Relaxed structures from a DFT study of S on Si's site at the double Shockley stacking fault (6,2) on (0001) in SiC (P63mc); 4H polytype

They can include metastable forms, forms that only their symmetry keeps from distorting, and reference structures, such as a clean host or a free molecule. Many lattices were held, and may come from another functional. Learned potentials proposed many of the starting structures, and made any amorphous part.

A periodic cell with the fault and a point defect at one site (144 C, 1 S and 143 Si atoms), relaxed in r2SCAN:
288
Lattice="9.2277 -5.3276 0 0 10.6552 0 -1.538 0.8879 30.1994" pbc="T T T"
Si 7.688 -2.665 0.005
Si 3.075 -0.001 0.006
Si 6.15 -0.001 0.005
Si 9.226 -0.001 0.006
Si 1.537 2.663 0.005
Si 4.612 2.662 0.006
Si 7.688 2.663 0.005
Si 3.074 5.326 0.006
Si 6.15 5.326 0.006
Si 9.226 5.326 0.006
Si 1.536 7.99 0.005
Si 4.612 7.99 0.005
C 4.615 -2.665 1.894
C 7.691 -2.665 1.894
C 0.002 -0.001 1.894
C 3.078 -0.001 1.894
C 6.153 -0.001 1.894
C 1.54 2.663 1.894
C 4.616 2.663 1.894
C 7.691 2.663 1.894
C 0.002 5.327 1.894
C 3.078 5.327 1.894
C 6.153 5.327 1.894
C 1.54 7.99 1.894
Si 7.692 -4.441 2.525
Si 3.078 -1.777 2.525
Si 6.154 -1.777 2.525
Si 1.54 0.887 2.525
Si 4.616 0.887 2.525
Si 7.692 0.887 2.525
Si 0.002 3.551 2.525
Si 3.078 3.551 2.525
Si 6.154 3.551 2.525
Si 1.54 6.215 2.525
Si 4.616 6.215 2.525
Si 0.002 8.878 2.525
C 7.694 -4.44 4.42
C 3.08 -1.776 4.42
C 6.156 -1.776 4.42
C 1.542 0.888 4.419
C 4.618 0.888 4.42
C 7.694 0.888 4.42
C 0.005 3.552 4.42
C 3.081 3.552 4.42
C 6.157 3.552 4.42
C 1.543 6.215 4.42
C 4.619 6.216 4.42
C 0.004 8.879 4.42
Si 4.618 -2.663 5.044
Si 7.694 -2.663 5.043
Si 0.005 0 5.043
Si 3.08 0 5.043
Si 6.156 0 5.044
Si 1.543 2.664 5.043
Si 4.619 2.665 5.044
Si 7.695 2.664 5.044
Si 0.005 5.328 5.043
Si 3.081 5.328 5.044
Si 6.157 5.328 5.044
Si 1.543 7.991 5.044
C 4.62 -2.662 6.933
C 7.695 -2.662 6.932
C 0.006 0.001 6.932
C 3.082 0.002 6.932
C 6.157 0.002 6.933
C 1.545 2.666 6.932
C 4.621 2.666 6.933
C 7.696 2.665 6.933
C 0.006 5.329 6.932
C 3.083 5.329 6.933
C 6.158 5.33 6.932
C 1.544 7.993 6.933
Si 6.158 -3.55 7.563
Si 1.545 -0.887 7.563
Si 4.619 -0.885 7.565
Si 7.696 -0.886 7.563
Si 0.006 1.778 7.56
Si 3.083 1.778 7.562
Si 6.158 1.778 7.564
Si 1.545 4.442 7.562
Si 4.622 4.443 7.566
Si 7.696 4.441 7.563
Si 0.007 7.104 7.565
Si 3.082 7.105 7.564
C 6.159 -3.548 9.459
C 1.546 -0.886 9.458
C 4.619 -0.883 9.461
C 7.697 -0.885 9.458
C 0.008 1.779 9.455
C 3.086 1.78 9.457
C 6.16 1.778 9.457
C 1.548 4.443 9.457
C 4.626 4.445 9.462
C 7.698 4.441 9.459
C 0.008 7.103 9.461
C 3.084 7.106 9.457
Si 4.619 -2.66 10.084
Si 7.697 -2.66 10.074
Si 0.009 0.001 10.074
Si 3.08 0.005 10.085
Si 6.158 0.004 10.084
Si 1.549 2.668 10.073
Si 4.625 2.668 10.084
Si 7.698 2.664 10.084
Si 0.008 5.326 10.084
Si 3.087 5.332 10.084
Si 6.165 5.333 10.087
Si 1.546 7.992 10.083
C 4.62 -2.657 11.971
C 7.697 -2.659 11.968
C 0.009 0.001 11.968
C 3.076 0.009 11.984
C 6.157 0.003 11.97
C 1.551 2.669 11.965
C 4.626 2.67 11.97
C 7.7 2.663 11.971
C 0.009 5.32 11.984
C 3.089 5.332 11.97
C 6.17 5.336 11.988
C 1.545 7.992 11.97
Si 7.713 -4.428 12.572
Si 3.078 -1.773 12.597
Si 6.152 -1.769 12.596
Si 1.533 0.902 12.566
Si 4.621 0.896 12.598
Si 7.695 0.886 12.597
Si 0.011 3.538 12.567
Si 3.092 3.559 12.595
Si 6.166 3.552 12.599
Si 1.55 6.215 12.598
Si 4.623 6.225 12.599
Si 0.008 8.874 12.595
C 7.749 -4.407 14.513
C 3.07 -1.758 14.481
C 6.152 -1.771 14.483
C 1.489 0.93 14.506
C 4.606 0.893 14.481
C 7.703 0.872 14.481
C 0.013 3.487 14.506
C 3.091 3.559 14.48
C 6.169 3.563 14.482
C 1.54 6.204 14.481
C 4.633 6.223 14.482
C 0.006 8.875 14.482
Si 6.138 -3.525 15.132
Si 4.608 -0.879 15.118
Si 7.665 -0.889 15.132
S 0.001 1.775 15.106
Si 3.099 1.806 15.129
Si 6.157 1.775 15.115
Si 1.577 4.443 15.129
Si 4.629 4.448 15.118
Si 7.708 4.412 15.132
Si 0.006 7.092 15.117
Si 3.078 7.107 15.115
Si 1.526 9.745 15.132
C -0.004 1.773 16.917
C 4.612 -0.887 16.996
C 7.689 -0.887 16.997
C 3.078 1.776 16.996
C 6.152 1.775 16.995
C 1.54 4.441 16.995
C 4.616 4.44 16.995
C 7.687 4.435 16.998
C 0 7.1 16.996
C 3.075 7.103 16.995
C 6.147 7.103 16.998
C 1.539 9.765 16.997
Si 7.656 -2.647 17.615
Si 3.077 -0.002 17.626
Si 6.144 0.002 17.626
Si 1.566 2.679 17.612
Si 4.619 2.667 17.626
Si 7.688 2.654 17.628
Si -0.001 5.329 17.626
Si 3.082 5.33 17.626
Si 6.147 5.324 17.626
Si 1.536 7.983 17.626
Si 4.605 7.994 17.628
Si -0.002 10.617 17.615
C 7.692 -2.673 19.491
C -0.007 0.008 19.491
C 3.07 -0.003 19.506
C 6.146 -0.003 19.507
C 1.519 2.654 19.488
C 4.607 2.66 19.507
C 7.683 2.661 19.508
C -0.006 5.325 19.506
C 3.068 5.325 19.506
C 6.145 5.324 19.507
C 1.532 7.989 19.507
C 4.607 7.988 19.508
Si 6.144 -1.779 20.127
Si 1.532 0.883 20.128
Si 4.608 0.885 20.134
Si 7.683 0.885 20.134
Si 3.068 3.548 20.124
Si 6.145 3.548 20.134
Si -0.008 3.55 20.128
Si 1.531 6.213 20.134
Si 4.606 6.213 20.134
Si 7.68 6.211 20.129
Si -0.007 8.876 20.127
Si 3.069 8.876 20.134
C 6.146 -1.781 22.014
C 1.528 0.885 22.014
C 4.605 0.884 22.019
C 7.681 0.885 22.019
C -0.009 3.547 22.014
C 3.063 3.546 22.012
C 6.142 3.548 22.019
C 1.528 6.213 22.019
C 4.604 6.211 22.019
C 7.681 6.213 22.015
C -0.009 8.88 22.014
C 3.067 8.876 22.019
Si 4.606 -0.892 22.647
Si 7.681 -0.891 22.647
Si -0.009 1.772 22.646
Si 3.066 1.771 22.647
Si 6.143 1.772 22.649
Si 1.528 4.436 22.647
Si 4.603 4.435 22.647
Si 7.68 4.437 22.647
Si -0.009 7.102 22.647
Si 3.067 7.1 22.649
Si 6.143 7.099 22.647
Si 1.529 9.765 22.647
C 4.606 -0.892 24.542
C 7.682 -0.892 24.542
C -0.009 1.773 24.541
C 3.067 1.772 24.541
C 6.143 1.772 24.543
C 1.529 4.436 24.541
C 4.604 4.436 24.541
C 7.681 4.437 24.542
C -0.009 7.102 24.542
C 3.067 7.1 24.543
C 6.144 7.1 24.542
C 1.529 9.765 24.542
Si 6.144 -1.779 25.167
Si 1.53 0.885 25.166
Si 4.606 0.884 25.166
Si 7.682 0.885 25.166
Si -0.008 3.548 25.166
Si 3.067 3.548 25.166
Si 6.143 3.548 25.166
Si 1.53 6.213 25.166
Si 4.606 6.212 25.166
Si 7.682 6.213 25.166
Si -0.008 8.877 25.166
Si 3.068 8.876 25.166
C 6.147 -1.778 27.055
C 1.532 0.886 27.055
C 4.608 0.886 27.055
C 7.684 0.886 27.055
C -0.005 3.549 27.055
C 3.07 3.55 27.055
C 6.146 3.55 27.055
C 1.533 6.213 27.055
C 4.609 6.213 27.055
C 7.685 6.213 27.055
C -0.005 8.877 27.055
C 3.071 8.877 27.055
Si 7.685 -2.666 27.686
Si 3.071 -0.002 27.686
Si 6.147 -0.002 27.686
Si 1.533 2.662 27.686
Si 4.609 2.662 27.686
Si 7.685 2.662 27.686
Si -0.005 5.325 27.686
Si 3.071 5.326 27.686
Si 6.147 5.326 27.686
Si 1.533 7.989 27.686
Si 4.609 7.989 27.686
Si -0.005 10.653 27.686
C 7.688 -2.665 29.581
C 3.074 -0.002 29.581
C 6.15 -0.001 29.581
C 1.536 2.662 29.581
C 4.612 2.662 29.581
C 7.688 2.662 29.581
C -0.002 5.326 29.581
C 3.074 5.326 29.581
C 6.15 5.326 29.581
C 1.536 7.99 29.581
C 4.612 7.99 29.581
C -0.002 10.654 29.581

A periodic cell with the fault and a point defect at one site (144 C, 1 S and 143 Si atoms), relaxed in r2SCAN:
288
Lattice="9.2277 -5.3276 0 0 10.6552 0 -1.538 0.8879 30.1994" pbc="T T T"
Si 7.688 -2.668 0.006
Si 3.074 -0.004 0.006
Si 6.15 -0.004 0.005
Si 9.226 -0.004 0.006
Si 1.536 2.66 0.006
Si 4.612 2.66 0.006
Si 7.688 2.66 0.006
Si 3.074 5.324 0.006
Si 6.15 5.324 0.006
Si 9.226 5.324 0.005
Si 1.536 7.988 0.006
Si 4.612 7.988 0.005
C 7.69 -2.666 1.893
C 3.076 -0.003 1.893
C 6.153 -0.003 1.892
C 1.539 2.661 1.893
C 4.614 2.661 1.893
C 7.69 2.661 1.892
C 0.001 5.325 1.893
C 3.077 5.325 1.892
C 6.152 5.325 1.893
C 1.539 7.989 1.893
C 4.615 7.989 1.892
C 0.001 10.653 1.892
Si 6.153 -1.778 2.525
Si 1.539 0.885 2.525
Si 4.615 0.885 2.525
Si 7.691 0.885 2.525
Si 0.001 3.549 2.526
Si 3.077 3.549 2.525
Si 6.153 3.549 2.525
Si 1.539 6.213 2.525
Si 4.615 6.213 2.525
Si 7.691 6.213 2.525
Si 0.001 8.877 2.525
Si 3.077 8.877 2.525
C 7.693 -4.44 4.418
C 3.079 -1.777 4.418
C 6.155 -1.776 4.418
C 1.541 0.887 4.418
C 4.617 0.887 4.418
C 7.693 0.887 4.418
C 0.003 3.551 4.419
C 3.079 3.551 4.418
C 6.155 3.551 4.418
C 1.541 6.215 4.418
C 4.617 6.215 4.418
C 0.003 8.879 4.418
Si 4.617 -2.664 5.044
Si 7.693 -2.664 5.044
Si 0.003 0 5.044
Si 3.079 0 5.044
Si 6.155 0 5.044
Si 1.541 2.663 5.044
Si 4.617 2.663 5.044
Si 7.693 2.664 5.044
Si 0.003 5.327 5.044
Si 3.079 5.327 5.044
Si 6.155 5.327 5.044
Si 1.541 7.991 5.044
C 4.618 -2.662 6.93
C 7.694 -2.662 6.931
C 0.004 0.002 6.931
C 3.08 0.002 6.931
C 6.156 0.002 6.93
C 1.542 2.666 6.931
C 4.618 2.666 6.931
C 7.694 2.666 6.931
C 0.004 5.33 6.931
C 3.08 5.33 6.931
C 6.156 5.33 6.931
C 1.542 7.993 6.93
Si 6.156 -3.549 7.563
Si 1.542 -0.886 7.563
Si 4.618 -0.886 7.563
Si 7.694 -0.885 7.564
Si 0.004 1.778 7.563
Si 3.08 1.778 7.563
Si 6.156 1.778 7.563
Si 1.542 4.442 7.563
Si 4.619 4.442 7.564
Si 7.694 4.442 7.564
Si 0.004 7.106 7.563
Si 3.08 7.106 7.563
C 6.158 -3.548 9.456
C 1.544 -0.885 9.457
C 4.62 -0.884 9.456
C 7.695 -0.883 9.458
C 0.006 1.78 9.457
C 3.082 1.78 9.456
C 6.158 1.78 9.456
C 1.544 4.444 9.456
C 4.621 4.444 9.458
C 7.696 4.444 9.457
C 0.006 7.108 9.456
C 3.082 7.108 9.456
Si 4.62 -2.66 10.082
Si 7.695 -2.66 10.082
Si 0.006 0.003 10.082
Si 3.082 0.003 10.081
Si 6.156 0.005 10.084
Si 1.544 2.668 10.079
Si 4.621 2.668 10.081
Si 7.696 2.668 10.082
Si 0.006 5.332 10.082
Si 3.083 5.333 10.081
Si 6.16 5.333 10.084
Si 1.544 7.994 10.083
C 4.621 -2.658 11.969
C 7.696 -2.658 11.971
C 0.007 0.004 11.971
C 3.083 0.004 11.97
C 6.156 0.007 11.973
C 1.546 2.669 11.968
C 4.623 2.67 11.969
C 7.697 2.669 11.969
C 0.007 5.333 11.97
C 3.085 5.334 11.969
C 6.163 5.335 11.975
C 1.545 7.993 11.973
Si 7.702 -4.432 12.6
Si 3.083 -1.773 12.596
Si 6.157 -1.769 12.597
Si 1.545 0.892 12.588
Si 4.617 0.895 12.598
Si 7.695 0.894 12.597
Si 0.006 3.558 12.588
Si 3.086 3.558 12.586
Si 6.162 3.558 12.597
Si 1.545 6.216 12.598
Si 4.623 6.223 12.597
Si 0.007 8.881 12.597
C 7.707 -4.429 14.503
C 3.081 -1.774 14.484
C 6.156 -1.768 14.485
C 1.545 0.891 14.483
C 4.613 0.898 14.498
C 7.694 0.893 14.485
C 0.006 3.558 14.483
C 3.088 3.559 14.479
C 6.162 3.56 14.485
C 1.546 6.21 14.498
C 4.625 6.222 14.485
C 0.009 8.88 14.485
Si 6.159 -3.541 15.11
Si 1.544 -0.892 15.107
Si 4.615 -0.884 15.108
Si 7.689 -0.88 15.107
Si 0.021 1.789 15.083
Si 3.07 1.791 15.077
Si 6.157 1.785 15.109
Si 1.547 4.427 15.077
Si 4.628 4.449 15.106
Si 7.702 4.442 15.11
Si 0.003 7.103 15.108
Si 3.086 7.104 15.109
C 6.169 -3.545 16.995
C 4.606 -0.87 16.994
C 7.688 -0.883 16.996
C 0.057 1.808 17.027
C 3.025 1.818 17.019
C 6.142 1.781 16.995
C 1.55 4.375 17.019
C 4.627 4.447 16.994
C 7.705 4.45 16.996
C 0.012 7.087 16.994
C 3.076 7.092 16.995
C 1.542 9.763 16.996
Si 4.615 -2.66 17.625
Si 7.674 -2.636 17.642
Si 3.062 -0.022 17.641
Si 6.144 0.009 17.627
S 1.539 2.664 17.617
Si 4.635 2.695 17.639
Si 7.693 2.662 17.625
Si -0.026 5.326 17.641
Si 3.113 5.33 17.639
Si 6.166 5.335 17.627
Si 1.542 7.98 17.627
Si 0.016 10.627 17.642
C 1.531 2.66 19.432
C 7.683 -2.666 19.511
C 3.075 -0.004 19.509
C 6.147 0 19.508
C 4.614 2.663 19.508
C 7.688 2.661 19.508
C -0.003 5.328 19.509
C 3.075 5.328 19.508
C 6.152 5.327 19.508
C 1.536 7.987 19.509
C 4.611 7.99 19.507
C -0.005 10.649 19.511
Si 6.141 -1.774 20.137
Si 1.533 0.849 20.125
Si 4.613 0.885 20.135
Si 7.68 0.889 20.136
Si -0.036 3.567 20.125
Si 3.101 3.566 20.121
Si 6.155 3.554 20.135
Si 1.535 6.216 20.135
Si 4.618 6.217 20.135
Si 7.683 6.211 20.136
Si -0.004 8.869 20.137
Si 3.072 8.869 20.136
C 6.144 -1.781 22.019
C 1.53 0.894 22.004
C 4.606 0.883 22.018
C 7.683 0.884 22.019
C 0.001 3.542 22.004
C 3.056 3.54 22
C 6.144 3.546 22.018
C 1.531 6.211 22.018
C 4.605 6.211 22.018
C 7.682 6.211 22.019
C -0.008 8.875 22.02
C 3.069 8.875 22.019
Si 7.682 -0.893 22.644
Si -0.01 1.77 22.646
Si 3.069 1.769 22.645
Si 6.144 1.77 22.65
Si 1.529 4.437 22.645
Si 4.605 4.434 22.641
Si 3.068 7.099 22.65
Si 1.53 9.762 22.644
Si 4.606 -0.893 22.65
Si 7.681 4.435 22.65
Si -0.007 7.099 22.65
Si 6.144 7.099 22.65
C 4.606 -0.894 24.542
C 7.684 -0.895 24.537
C -0.008 1.77 24.538
C 3.067 1.77 24.537
C 6.143 1.769 24.542
C 1.529 4.433 24.537
C 4.602 4.431 24.535
C 7.68 4.434 24.542
C -0.008 7.098 24.542
C 3.067 7.098 24.542
C 6.143 7.097 24.542
C 1.529 9.764 24.538
Si 6.144 -1.782 25.166
Si 1.53 0.883 25.166
Si 4.606 0.882 25.167
Si 7.683 0.882 25.166
Si -0.007 3.545 25.166
Si 3.066 3.545 25.166
Si 6.143 3.545 25.165
Si 1.53 6.21 25.167
Si 4.605 6.209 25.165
Si 7.682 6.21 25.167
Si -0.008 8.875 25.166
Si 3.068 8.875 25.166
C 6.147 -1.781 27.053
C 1.533 0.883 27.053
C 4.608 0.883 27.054
C 7.685 0.882 27.053
C -0.005 3.546 27.053
C 3.07 3.547 27.053
C 6.146 3.547 27.053
C 1.533 6.21 27.054
C 4.608 6.21 27.052
C 7.685 6.211 27.054
C -0.005 8.875 27.053
C 3.07 8.875 27.053
Si 7.685 -2.669 27.686
Si 3.071 -0.005 27.686
Si 6.147 -0.005 27.686
Si 1.533 2.659 27.686
Si 4.609 2.659 27.686
Si 7.685 2.659 27.685
Si -0.005 5.322 27.686
Si 3.071 5.322 27.686
Si 6.147 5.323 27.686
Si 1.533 7.986 27.686
Si 4.609 7.986 27.685
Si -0.005 10.651 27.686
C 7.688 -2.668 29.58
C 3.073 -0.004 29.579
C 6.15 -0.004 29.579
C 1.536 2.66 29.58
C 4.611 2.66 29.579
C 7.687 2.66 29.579
C -0.002 5.324 29.58
C 3.073 5.324 29.579
C 6.149 5.324 29.579
C 1.536 7.988 29.579
C 4.612 7.988 29.579
C -0.002 10.651 29.579

A periodic cell with the fault and a point defect at one site (144 C, 1 S and 143 Si atoms), relaxed in r2SCAN:
288
Lattice="9.2277 -5.3276 0 0 10.6552 0 -1.538 0.8879 30.1994" pbc="T T T"
Si 7.689 -2.666 0.005
Si 3.075 -0.002 0.005
Si 6.152 -0.002 0.005
Si 1.537 2.662 0.005
Si 4.613 2.662 0.005
Si 7.689 2.662 0.005
Si -0.001 5.326 0.005
Si 3.076 5.326 0.005
Si 6.151 5.326 0.005
Si 1.537 7.99 0.005
Si 4.613 7.989 0.005
Si -0.001 10.653 0.004
C 4.616 -2.666 1.896
C 7.692 -2.665 1.896
C 0.002 -0.002 1.895
C 3.078 -0.002 1.895
C 6.154 -0.001 1.896
C 1.54 2.662 1.895
C 4.616 2.662 1.896
C 7.692 2.662 1.896
C 0.002 5.326 1.896
C 3.078 5.326 1.896
C 6.154 5.326 1.896
C 1.54 7.99 1.896
Si 7.692 -4.441 2.524
Si 3.078 -1.778 2.524
Si 6.154 -1.777 2.525
Si 1.54 0.887 2.523
Si 4.616 0.887 2.524
Si 7.692 0.887 2.526
Si 0.002 3.551 2.524
Si 3.078 3.551 2.524
Si 6.154 3.551 2.525
Si 1.54 6.214 2.525
Si 4.616 6.214 2.526
Si 0.002 8.878 2.524
C 7.694 -4.44 4.421
C 3.08 -1.776 4.421
C 6.156 -1.776 4.422
C 1.542 0.888 4.42
C 4.618 0.888 4.421
C 7.694 0.888 4.424
C 0.004 3.552 4.421
C 3.08 3.552 4.421
C 6.157 3.552 4.422
C 1.542 6.215 4.422
C 4.618 6.215 4.424
C 0.004 8.879 4.421
Si 4.618 -2.663 5.045
Si 7.694 -2.664 5.042
Si 0.004 0 5.041
Si 3.08 0 5.04
Si 6.155 0 5.045
Si 1.542 2.664 5.04
Si 4.619 2.664 5.042
Si 7.694 2.665 5.045
Si 0.005 5.327 5.045
Si 3.08 5.327 5.045
Si 6.157 5.327 5.045
Si 1.542 7.991 5.042
C 4.618 -2.66 6.936
C 7.694 -2.661 6.932
C 0.006 0.003 6.932
C 3.081 0.002 6.931
C 6.155 0.002 6.936
C 1.543 2.665 6.931
C 4.621 2.667 6.932
C 7.696 2.668 6.937
C 0.006 5.328 6.936
C 3.08 5.328 6.936
C 6.16 5.33 6.937
C 1.543 7.993 6.933
Si 6.156 -3.548 7.565
Si 1.544 -0.887 7.556
Si 4.617 -0.884 7.566
Si 7.694 -0.886 7.565
Si 0.004 1.779 7.556
Si 3.084 1.78 7.554
Si 6.159 1.78 7.565
Si 1.544 4.438 7.566
Si 4.621 4.442 7.565
Si 7.699 4.444 7.568
Si 0.006 7.104 7.566
Si 3.081 7.105 7.565
C 6.157 -3.544 9.458
C 1.546 -0.886 9.456
C 4.612 -0.878 9.472
C 7.693 -0.884 9.458
C 0.006 1.782 9.456
C 3.088 1.783 9.452
C 6.162 1.784 9.458
C 1.546 4.433 9.472
C 4.626 4.445 9.458
C 7.707 4.449 9.475
C 0.01 7.103 9.458
C 3.081 7.105 9.458
Si 4.615 -2.661 10.087
Si 7.689 -2.656 10.086
Si 0.021 0.012 10.06
Si 3.07 0.015 10.056
Si 6.158 0.01 10.087
Si 1.548 2.651 10.056
Si 4.63 2.673 10.085
Si 7.703 2.665 10.088
Si 0.004 5.327 10.087
Si 3.088 5.328 10.087
Si 6.16 5.338 10.088
Si 1.545 7.987 10.085
C 7.691 -2.657 11.969
C 4.608 -2.644 11.967
C 0.057 0.033 11.998
C 3.03 0.043 11.992
C 6.145 0.008 11.967
C 1.553 2.603 11.992
C 4.63 2.673 11.967
C 7.708 2.676 11.968
C 0.014 5.313 11.967
C 3.079 5.318 11.967
C 6.171 5.337 11.968
C 1.544 7.989 11.969
Si 7.676 -4.411 12.623
Si 6.146 -1.764 12.608
S 1.539 0.889 12.595
Si 4.64 0.92 12.62
Si 7.696 0.888 12.605
Si -0.023 3.554 12.623
Si 3.116 3.558 12.62
Si 6.169 3.562 12.608
Si 1.545 6.205 12.607
Si 4.617 6.221 12.605
Si 0.018 8.854 12.623
Si 3.066 8.858 12.622
C 1.537 0.888 14.401
C 7.687 -4.438 14.485
C 3.08 -1.776 14.483
C 6.152 -1.773 14.482
C 4.619 0.89 14.482
C 7.692 0.889 14.481
C 0.001 3.556 14.483
C 3.08 3.556 14.482
C 6.156 3.555 14.481
C 1.54 6.215 14.482
C 4.616 6.218 14.481
C 0 8.877 14.485
Si 6.145 -3.547 15.118
Si 4.617 -0.888 15.115
Si 7.684 -0.884 15.116
Si -0.032 1.796 15.105
Si 3.107 1.794 15.101
Si 6.16 1.782 15.116
Si 1.539 4.443 15.115
Si 4.623 4.444 15.116
Si 7.687 4.438 15.116
Si 0.001 7.096 15.118
Si 3.076 7.097 15.116
Si 1.539 9.73 15.104
C 1.534 -0.879 16.977
C 4.611 -0.889 16.993
C 7.687 -0.89 16.994
C 0.006 1.768 16.977
C 3.061 1.767 16.974
C 6.148 1.773 16.993
C 1.535 4.438 16.993
C 4.609 4.438 16.993
C 7.686 4.438 16.994
C -0.004 7.102 16.994
C 3.073 7.103 16.994
C 6.148 7.101 16.994
Si 7.685 -2.666 17.615
Si 3.073 -0.003 17.616
Si 6.149 -0.002 17.623
Si 1.534 2.663 17.616
Si 4.608 2.661 17.612
Si 7.686 2.661 17.622
Si -0.004 5.327 17.622
Si 3.072 5.327 17.623
Si 6.147 5.326 17.622
Si 1.533 7.989 17.615
Si 4.611 7.989 17.622
Si -0.006 10.652 17.618
C 7.686 -2.668 19.501
C 3.068 -0.002 19.5
C 6.146 -0.003 19.506
C 1.531 2.66 19.5
C 4.603 2.659 19.499
C 7.682 2.661 19.506
C -0.006 5.325 19.506
C 3.069 5.325 19.506
C 6.145 5.324 19.506
C 1.531 7.992 19.501
C 4.608 7.989 19.506
C -0.006 10.653 19.502
Si 6.146 -1.779 20.129
Si 1.531 0.885 20.128
Si 4.607 0.884 20.128
Si 7.683 0.885 20.131
Si -0.006 3.549 20.129
Si 3.068 3.549 20.128
Si 6.143 3.548 20.128
Si 1.532 6.214 20.129
Si 4.607 6.213 20.131
Si 7.684 6.212 20.129
Si -0.007 8.878 20.129
Si 3.069 8.877 20.129
C 6.145 -1.78 22.018
C 1.53 0.885 22.017
C 4.605 0.885 22.017
C 7.682 0.885 22.019
C -0.007 3.548 22.018
C 3.068 3.548 22.017
C 6.143 3.548 22.017
C 1.53 6.214 22.018
C 4.606 6.213 22.019
C 7.682 6.212 22.018
C -0.008 8.877 22.018
C 3.068 8.877 22.018
Si 4.606 -0.891 22.646
Si 7.683 -0.891 22.647
Si -0.007 1.773 22.647
Si 3.068 1.773 22.647
Si 6.144 1.773 22.647
Si 1.53 4.437 22.646
Si 4.606 4.436 22.647
Si 7.682 4.436 22.646
Si -0.008 7.101 22.647
Si 3.068 7.101 22.647
Si 6.145 7.1 22.647
Si 1.531 9.765 22.647
C 4.608 -0.891 24.543
C 7.683 -0.891 24.544
C -0.006 1.773 24.543
C 3.069 1.773 24.543
C 6.145 1.773 24.543
C 1.532 4.437 24.543
C 4.607 4.437 24.543
C 7.683 4.437 24.543
C -0.006 7.101 24.544
C 3.069 7.101 24.544
C 6.146 7.101 24.544
C 1.531 9.765 24.543
Si 6.146 -1.779 25.165
Si 1.532 0.885 25.166
Si 4.608 0.885 25.165
Si 7.684 0.885 25.165
Si -0.006 3.549 25.165
Si 3.07 3.549 25.165
Si 6.146 3.549 25.165
Si 1.532 6.213 25.166
Si 4.608 6.213 25.165
Si 7.684 6.213 25.165
Si -0.006 8.877 25.165
Si 3.07 8.877 25.165
C 6.148 -1.778 27.056
C 1.534 0.886 27.057
C 4.61 0.886 27.056
C 7.686 0.886 27.056
C -0.004 3.55 27.056
C 3.072 3.55 27.056
C 6.148 3.549 27.056
C 1.534 6.213 27.056
C 4.61 6.213 27.056
C 7.686 6.213 27.056
C -0.004 8.877 27.056
C 3.072 8.877 27.056
Si 7.687 -2.666 27.685
Si 3.073 -0.002 27.686
Si 6.149 -0.002 27.686
Si 1.535 2.662 27.686
Si 4.611 2.662 27.685
Si 7.686 2.662 27.686
Si -0.003 5.326 27.686
Si 3.073 5.325 27.686
Si 6.148 5.325 27.686
Si 1.535 7.989 27.685
Si 4.611 7.989 27.686
Si -0.003 10.653 27.685
C 7.689 -2.666 29.582
C 3.075 -0.002 29.583
C 6.151 -0.002 29.582
C 1.537 2.662 29.582
C 4.613 2.662 29.582
C 7.689 2.662 29.582
C -0.001 5.326 29.583
C 3.075 5.326 29.582
C 6.151 5.326 29.583
C 1.537 7.99 29.582
C 4.613 7.989 29.582
C -0.001 10.653 29.582
